Relaxed crystal structures

CrB2 (Immm), no spin, relaxed in r2SCAN:
{"group": "Immm", "cell": {"a": 2.959, "b": 5.154, "c": 5.846}, "sites": [["Cr", "4i", 0, 0, 0.234], ["B", "4g", 0, 0.3363, 0], ["B", "4h", 0, 0.3305, 0.5]]}
